Relaxed structures from a DFT study of gaseous Te(tBu)F; name: (tert-butyl)fluorotellurium

They can include metastable forms and fragments. An ion may have rearranged or come apart. Learned potentials proposed many of the starting structures.

The neutral form of Te(tBu)F (4 C, 1 F, 9 H and 1 Te atoms, singlet), relaxed in ωB97X-D3(BJ):
15
pbc="F F F"
Te 1.186 -0.194 1.953
C 0.648 -0.897 -0.921
C 0.002 -0.053 0.179
C -1.365 -0.613 0.584
C -0.097 1.413 -0.244
H 0.694 -1.959 -0.639
H 0.059 -0.809 -1.852
H 1.672 -0.553 -1.133
H -1.825 -0.021 1.393
H -2.049 -0.579 -0.281
H -1.296 -1.664 0.91
H -0.685 1.493 -1.176
H 0.9 1.838 -0.434
H -0.589 2.022 0.529
F 2.747 0.575 1.134

The cation of Te(tBu)F (4 C, 1 F, 9 H and 1 Te atoms, charge +1, doublet), relaxed in ωB97X-D3(BJ):
15
pbc="F F F"
Te 0.327 -2.195 -0.369
C -1.2 0.171 -1.069
C -0.057 -0.117 -0.09
C 1.235 0.625 -0.442
C -0.462 0.066 1.375
H -1.462 1.239 -0.986
H -2.112 -0.402 -0.835
H -0.914 -0.008 -2.118
H 1.051 1.703 -0.302
H 1.533 0.474 -1.491
H 2.068 0.342 0.219
H 0.342 -0.226 2.066
H -1.38 -0.486 1.629
H -0.665 1.138 1.535
F 1.696 -2.324 0.879

The anion of Te(tBu)F (4 C, 1 F, 9 H and 1 Te atoms, charge -1, doublet), relaxed in ωB97X-D3(BJ):
15
pbc="F F F"
Te 1.175 -0.221 2.053
C 0.668 -0.895 -0.858
C -0.006 -0.074 0.243
C -1.404 -0.623 0.535
C -0.089 1.394 -0.179
H 0.703 -1.964 -0.587
H 0.107 -0.796 -1.81
H 1.699 -0.541 -1.004
H -1.9 -0.049 1.336
H -2.036 -0.562 -0.374
H -1.361 -1.677 0.854
H -0.648 1.49 -1.132
H 0.926 1.799 -0.31
H -0.606 1.996 0.587
F 2.772 0.724 0.647
